Relaxed point defects in Ho3PON4 (I4/mcm)

Each is one defect in a periodic cell, named by the atoms that it adds and removes. Nearby atoms may have rearranged, and its site needn't be the most stable one. Unless it was free, the lattice is the bulk crystal's, which may come from another functional.

One interstitial H atom (HHo30N40O10P10, charge +1), loosely relaxed in r2SCAN:
91
Lattice="0 0 -10.53 9.4497 3.1499 -5.265 3.1499 -9.4497 -5.265" pbc="T T T"
P 9.401 -6.248 -18.472
N 11.755 -4.085 -17.382
N 10.364 -0.876 -17.37
N 8.61 -5.426 -17.33
O 6.303 -6.311 -15.97
O 9.449 -3.151 -15.867
Ho 5.201 -8.34 -15.816
Ho 8.337 -7.432 -15.784
Ho 10.572 -5.179 -15.784
Ho 7.409 -4.265 -15.776
Ho 8.33 -1.116 -15.785
O 3.151 -9.439 -15.653
N 4.083 -7.156 -14.203
N 8.538 -5.42 -14.191
N 5.437 -4.099 -14.205
N 11.672 -4.005 -14.21
N 7.182 -2.277 -14.204
N 10.29 -0.902 -14.213
N 8.541 0.931 -14.133
Ho 3.29 -9.33 -13.271
Ho 6.183 -0.155 -13.252
P 3.15 -6.289 -13.157
P 9.452 -6.315 -13.163
Ho 12.595 -6.299 -13.232
Ho 3.14 -3.158 -13.247
P 6.296 -3.178 -13.159
Ho 6.294 -6.3 -13.074
Ho 9.444 -3.137 -13.113
P 9.448 -0.007 -13.136
H 7.779 1.665 -12.895
N 7.196 2.239 -12.192
N 5.378 -8.593 -12.106
N 8.598 -7.234 -12.109
N 3.994 -5.355 -12.113
N 10.364 -5.43 -12.127
N 7.19 -4.038 -12.102
N 5.388 -2.267 -12.13
N 2.235 -0.891 -12.114
N 8.538 -0.877 -12.09
N 4.086 0.83 -12.112
O 6.29 -6.303 -10.689
O 9.45 -3.15 -10.62
Ho 4.257 -7.402 -10.515
Ho 2.038 -5.187 -10.522
Ho 8.336 -5.191 -10.53
Ho 5.187 -4.26 -10.526
Ho 11.486 -4.256 -10.547
Ho 1.103 -2.034 -10.527
Ho 7.408 -2.049 -10.523
Ho 4.251 -1.117 -10.526
Ho 10.561 -1.117 -10.53
Ho 8.369 1.075 -10.467
O 3.14 -3.148 -10.376
O 6.302 -0.004 -10.412
O 9.446 3.146 -10.399
N 10.302 -5.367 -8.96
N 5.421 -2.261 -8.951
N 7.185 2.259 -8.973
N 5.432 -8.528 -8.928
N 8.488 -7.137 -8.946
N 4.084 -5.45 -8.941
N 7.196 -4.062 -8.919
N 2.26 -0.874 -8.944
N 8.569 -0.91 -8.923
N 4.019 0.93 -8.936
Ho 3.153 -3.163 -7.97
Ho 6.299 -0.005 -7.969
P 3.148 -6.301 -7.897
P 6.296 -3.149 -7.891
P 3.156 0.005 -7.894
P 9.452 -0.002 -7.877
Ho 6.288 -6.296 -7.828
Ho 9.453 -3.149 -7.847
N 3.997 -7.233 -6.851
N 2.286 -5.373 -6.855
N 4.059 -0.888 -6.861
N 5.378 -4.017 -6.847
N 0.919 -2.28 -6.836
N 7.178 -2.244 -6.843
N 8.547 0.884 -6.824
Ho 4.257 -5.198 -5.267
Ho 5.186 -2.062 -5.296
Ho 2.041 -1.116 -5.269
Ho 4.251 1.111 -5.266
Ho 7.399 2.046 -5.275
O 3.152 -3.157 -5.126
O 6.288 -0.006 -5.112
N 2.224 -5.44 -3.674
N 0.867 -2.251 -3.671
N 4.023 -0.904 -3.69
P 3.145 -0.01 -2.628

One interstitial H atom (HHo30N40O10P10, charge -1), loosely relaxed in r2SCAN:
91
Lattice="0 0 -10.53 9.4497 3.1499 -5.265 3.1499 -9.4497 -5.265" pbc="T T T"
P 9.464 -6.291 -18.42
N 8.549 -5.402 -17.378
N 11.686 -4.005 -17.38
N 10.304 -0.944 -17.385
Ho 5.209 -8.339 -15.81
Ho 8.358 -7.394 -15.792
Ho 10.563 -5.18 -15.806
Ho 7.406 -4.257 -15.802
Ho 8.332 -1.111 -15.782
O 6.298 -6.297 -15.715
O 9.454 -3.149 -15.64
O 9.444 3.13 -15.618
N 4.04 -7.19 -14.208
N 8.557 -5.412 -14.209
N 5.36 -4.046 -14.195
N 11.731 -4.041 -14.219
N 7.154 -2.288 -14.221
N 10.357 -0.822 -14.226
N 8.139 0.566 -14.187
H 10.007 1.416 -14
P 3.158 -6.285 -13.158
Ho 6.322 -6.307 -13.207
P 9.453 -6.287 -13.155
P 6.286 -3.17 -13.161
Ho 9.444 -3.091 -13.243
P 9.4 0.086 -13.226
Ho 3.154 -3.152 -13.061
Ho 6.281 -0.075 -13.066
N 5.42 -8.55 -12.136
N 8.549 -7.141 -12.086
N 4.071 -5.428 -12.101
N 10.37 -5.396 -12.125
N 7.203 -4.058 -12.129
N 5.41 -2.292 -12.093
N 8.635 -0.95 -12.104
N 2.24 -0.841 -12.115
N 4.017 0.94 -12.109
N 7.242 2.32 -12.104
O 3.155 -3.149 -10.677
O 6.305 0.001 -10.665
Ho 10.548 -1.093 -10.552
Ho 4.265 -7.387 -10.535
O 6.3 -6.297 -10.458
Ho 2.035 -5.184 -10.518
Ho 8.353 -5.194 -10.535
Ho 5.201 -4.254 -10.523
Ho 11.49 -4.266 -10.528
Ho 1.118 -2.038 -10.527
Ho 7.433 -2.033 -10.543
Ho 4.274 -1.094 -10.508
Ho 8.348 1.11 -10.541
O 3.166 -9.434 -10.393
O 9.454 -3.146 -10.378
N 5.432 -8.538 -8.959
N 10.315 -5.39 -8.953
N 7.175 -4.058 -8.963
N 2.447 -0.908 -8.976
N 8.559 -7.195 -8.927
N 4.023 -5.374 -8.93
N 5.41 -2.251 -8.927
N 8.518 -0.841 -8.936
N 4.118 0.944 -8.906
N 7.18 2.248 -8.934
Ho 9.445 -3.148 -7.981
Ho 0.105 0.024 -7.973
P 3.146 -6.298 -7.894
Ho 6.328 -6.288 -7.95
P 6.309 -3.164 -7.899
P 3.216 0.015 -7.895
P 9.458 0.004 -7.889
Ho 3.149 -3.122 -7.827
Ho 6.326 0.022 -7.816
N 4.041 -7.203 -6.851
N 7.233 -2.305 -6.863
N 2.227 -5.437 -6.849
N 5.43 -4.062 -6.847
N 0.799 -2.219 -6.774
N 4.049 -0.883 -6.824
N 8.609 0.941 -6.839
O 6.266 -0.013 -5.506
O 3.15 -3.141 -5.43
Ho 4.254 -5.191 -5.263
Ho 5.194 -2.045 -5.261
Ho 2.039 -1.109 -5.269
Ho 4.264 1.11 -5.258
Ho 7.395 2.015 -5.235
N 2.3 -5.364 -3.678
N 0.947 -2.292 -3.656
N 4.063 -0.884 -3.658
Ho 0.001 -0.005 -2.727
P 3.151 0.024 -2.628
